Relaxed surfaces of Y5Bi4Se (I4/m)

Miller indices refer to the conventional cell with roughly a = 9.8 Å, c = 6.3 Å. A slab's termination, or an adsorbate's site, needn't be the most stable one. Unless it was free, the lattice is the bulk crystal's, which may come from another functional.

A (310) slab (16 Bi, 4 Se and 20 Y atoms), relaxed in r2SCAN+rVV10:
40
Lattice="6.2052 0 0 3.1026 15.4634 0 0 0 24.7493" pbc="T T F"
Bi 3.103 3.128 7.433
Bi 6.205 0.045 7.521
Bi 3.103 9.225 7.516
Bi 6.205 12.348 7.516
Se 6.205 6.194 7.843
Y 6.205 3.176 7.865
Y 6.205 9.202 7.915
Y 3.103 12.378 7.856
Y 3.103 6.186 7.959
Y 6.205 15.453 7.983
Y 0 0 10.722
Y 3.103 2.996 10.707
Y 6.205 12.458 10.743
Se 3.103 0.005 10.846
Y 6.205 6.212 10.773
Bi 6.205 3.088 10.868
Bi 3.103 6.144 10.944
Y 3.103 9.259 10.874
Bi 6.205 9.321 10.927
Bi 3.103 12.371 10.889
Bi 3.103 3.134 13.805
Bi 3.103 15.421 13.822
Y 3.103 0.019 13.875
Bi 6.205 6.19 13.882
Se 3.103 9.273 13.904
Bi 6.205 12.37 13.86
Y 6.205 3.066 13.977
Y 3.103 6.282 14.042
Y 6.205 9.278 14.027
Y 3.103 12.284 14.006
Y 6.205 0.076 16.834
Y 3.103 3.092 16.79
Y 3.103 9.288 16.766
Se 6.205 3.085 16.906
Y 6.205 6.102 16.884
Y 6.205 12.364 16.893
Bi 3.103 0.053 17.234
Bi 6.205 9.233 17.229
Bi 3.103 12.394 17.234
Bi 3.103 6.151 17.317

A (001) slab (16 Bi, 4 Se and 20 Y atoms), relaxed in r2SCAN+rVV10:
40
Lattice="9.7799 0 0 0 9.7799 0 0 0 24.6078" pbc="T T F"
Bi 3.921 1.946 7.414
Bi 7.834 3.921 7.414
Bi 1.946 5.859 7.414
Bi 5.859 7.834 7.414
Se 0 0 7.814
Y 6.914 0.965 7.835
Y 0.965 2.866 7.835
Y 8.815 6.914 7.835
Y 2.866 8.815 7.835
Y 4.89 4.89 7.887
Y 3.918 2.032 10.66
Y 7.748 3.918 10.66
Y 2.032 5.862 10.66
Y 5.862 7.748 10.66
Y 0 0 10.802
Bi 6.831 0.951 10.842
Bi 0.951 2.949 10.842
Se 4.89 4.89 10.763
Bi 8.829 6.831 10.842
Bi 2.949 8.829 10.842
Se 0 0 13.845
Bi 3.939 1.941 13.766
Bi 7.839 3.939 13.766
Y 4.89 4.89 13.806
Bi 1.941 5.841 13.766
Bi 5.841 7.839 13.766
Y 6.922 0.972 13.948
Y 0.972 2.858 13.948
Y 8.808 6.922 13.948
Y 2.858 8.808 13.948
Y 0 0 16.721
Y 3.925 2.024 16.773
Y 7.756 3.925 16.773
Se 4.89 4.89 16.794
Y 2.024 5.855 16.773
Y 5.855 7.756 16.773
Bi 6.836 0.969 17.193
Bi 0.969 2.944 17.193
Bi 8.811 6.836 17.193
Bi 2.944 8.811 17.193

A (100) slab (24 Bi, 6 Se and 30 Y atoms), relaxed in r2SCAN+rVV10:
60
Lattice="6.2052 0 0 0 19.5599 0 0 0 29.9699" pbc="T T F"
Se 3.103 19.36 7.76
Y 0 19.298 7.935
Bi 0 6.832 8.384
Bi 0 16.426 8.439
Y 3.103 6.673 8.802
Y 3.103 16.69 8.83
Bi 3.103 3.798 9.459
Bi 3.103 13.682 9.475
Y 0 4.093 9.868
Y 0 13.729 9.941
Bi 0 10.719 10.355
Y 3.103 0.911 10.465
Bi 0 1.004 10.598
Y 3.103 10.893 10.72
Y 0 7.817 11.449
Bi 3.103 7.859 11.567
Y 0 17.496 11.595
Bi 3.103 17.599 11.685
Y 3.103 4.884 12.522
Se 0 4.908 12.566
Se 0 14.692 12.607
Y 3.103 14.655 12.561
Bi 3.103 1.938 13.45
Y 0 11.779 13.417
Y 0 2.045 13.555
Bi 3.103 11.755 13.603
Bi 0 8.824 14.438
Bi 0 18.623 14.497
Y 3.103 8.799 14.567
Y 3.103 18.592 14.623
Y 0 5.858 15.347
Y 0 15.651 15.403
Bi 3.103 5.826 15.472
Bi 3.103 15.626 15.532
Y 3.103 2.845 16.415
Bi 0 12.695 16.367
Bi 0 2.952 16.52
Y 3.103 12.67 16.553
Y 0 0.006 17.448
Y 0 9.795 17.408
Se 3.103 9.758 17.362
Se 3.103 19.542 17.403
Bi 0 6.851 18.285
Y 3.103 6.954 18.375
Bi 0 16.591 18.403
Y 3.103 16.633 18.521
Y 0 13.557 19.25
Bi 3.103 3.886 19.372
Y 0 3.979 19.505
Bi 3.103 13.731 19.615
Y 3.103 10.721 20.029
Y 3.103 0.797 20.102
Bi 0 1.092 20.511
Bi 0 10.768 20.495
Y 0 7.76 21.14
Y 0 17.777 21.168
Bi 3.103 8.024 21.531
Bi 3.103 17.618 21.586
Y 3.103 5.152 22.035
Se 0 5.09 22.21

A (100) slab (12 Bi, 3 Se and 15 Y atoms), relaxed in r2SCAN+rVV10 with the first 10 atoms held:
30
Lattice="6.2052 0 0 0 9.7799 0 0 0 29.0293" pbc="T T F"
Se 0 4.89 12.54
Y 3.103 4.89 12.54
Bi 3.103 1.947 13.481
Y 0 2.044 13.511
Bi 0 8.839 14.487
Y 3.103 8.809 14.584
Y 0 5.861 15.386
Bi 3.103 5.831 15.483
Y 3.103 2.846 16.459
Bi 0 2.943 16.489
Se 3.103 9.617 7.742
Y 0 9.554 7.909
Bi 0 6.677 8.399
Y 3.103 6.942 8.808
Bi 3.103 3.915 9.421
Y 0 4.003 9.887
Y 3.103 0.998 10.439
Bi 0 0.968 10.6
Y 0 7.709 11.574
Bi 3.103 7.854 11.652
Y 0 0.004 17.427
Se 3.103 9.747 17.386
Bi 0 6.837 18.384
Y 3.103 6.84 18.512
Y 0 3.865 19.312
Bi 3.103 3.903 19.554
Y 3.103 0.861 20.094
Bi 0 1.083 20.488
Y 0 8 21.172
Bi 3.103 7.842 21.547

A (150) slab (24 Bi, 6 Se and 30 Y atoms), relaxed in r2SCAN+rVV10 with the first 25 atoms held:
60
Lattice="6.2052 0 0 3.1026 24.9341 0 0 0 28.0101" pbc="T T F"
Y 3.103 3.836 11.904
Se 6.205 3.836 11.904
Y 3.103 21.78 12.312
Bi 6.205 21.882 12.323
Y 6.205 14.937 12.587
Bi 3.103 14.926 12.688
Bi 6.205 8.09 13.039
Y 3.103 8.079 13.14
Bi 3.103 1.134 13.404
Y 6.205 1.236 13.415
Se 3.103 19.18 13.822
Y 6.205 19.18 13.822
Y 3.103 12.19 14.23
Bi 6.205 12.292 14.241
Y 6.205 5.347 14.505
Bi 3.103 5.336 14.606
Bi 3.103 23.434 14.957
Y 6.205 23.423 15.058
Bi 6.205 16.478 15.322
Y 3.103 16.58 15.333
Se 3.103 9.59 15.74
Y 6.205 9.59 15.74
Y 3.103 2.6 16.148
Bi 6.205 2.702 16.159
Y 3.103 20.691 16.423
Bi 6.205 5.084 7.54
Y 3.103 4.964 7.982
Se 6.205 22.849 8.192
Y 3.103 22.829 8.376
Bi 3.103 2.196 9.055
Y 6.205 2.536 9.385
Bi 3.103 20.097 9.411
Y 6.205 20.419 9.728
Se 6.205 13.317 10.101
Y 3.103 13.293 10.248
Bi 3.103 6.686 10.388
Y 6.205 6.27 10.458
Y 6.205 24.501 10.626
Bi 3.103 24.591 10.739
Bi 6.205 17.589 10.988
Bi 3.103 10.606 11.345
Y 3.103 17.777 11.405
Y 6.205 10.898 11.609
Bi 6.205 20.857 16.655
Y 6.205 13.764 16.822
Bi 3.103 13.881 16.993
Bi 6.205 6.825 17.288
Y 3.103 6.964 17.359
Se 3.103 0.025 17.549
Y 6.205 0.094 17.592
Y 6.205 18.166 17.828
Y 3.103 11.011 18.195
Bi 3.103 18.102 18.216
Bi 6.205 11.273 18.525
Y 6.205 4.014 18.841
Bi 3.103 4.282 19.007
Y 6.205 8.589 19.743
Y 3.103 1.445 19.917
Bi 3.103 8.525 20.149
Bi 6.205 1.243 20.464

A (110) slab (8 Bi, 2 Se and 10 Y atoms), relaxed in r2SCAN+rVV10 with the first 8 atoms held:
20
Lattice="6.2052 0 0 3.1026 6.9155 0 0 0 27.8478" pbc="T T F"
Bi 6.205 5.499 11.813
Y 3.103 5.59 11.765
Bi 6.205 1.416 13.235
Y 3.103 1.326 13.282
Bi 3.103 4.169 14.565
Y 6.205 4.216 14.656
Y 0 0 15.982
Se 3.103 0 15.982
Bi 6.205 4.26 7.394
Y 3.103 4.48 7.946
Se 6.205 0.039 9.147
Y 6.205 6.808 9.152
Y 6.205 2.73 10.295
Bi 3.103 2.723 10.396
Y 3.103 2.684 17.391
Bi 6.205 2.804 17.402
Y 6.205 5.741 18.54
Bi 3.103 5.392 18.826
Y 6.205 1.201 19.946
Bi 3.103 1.351 20.345
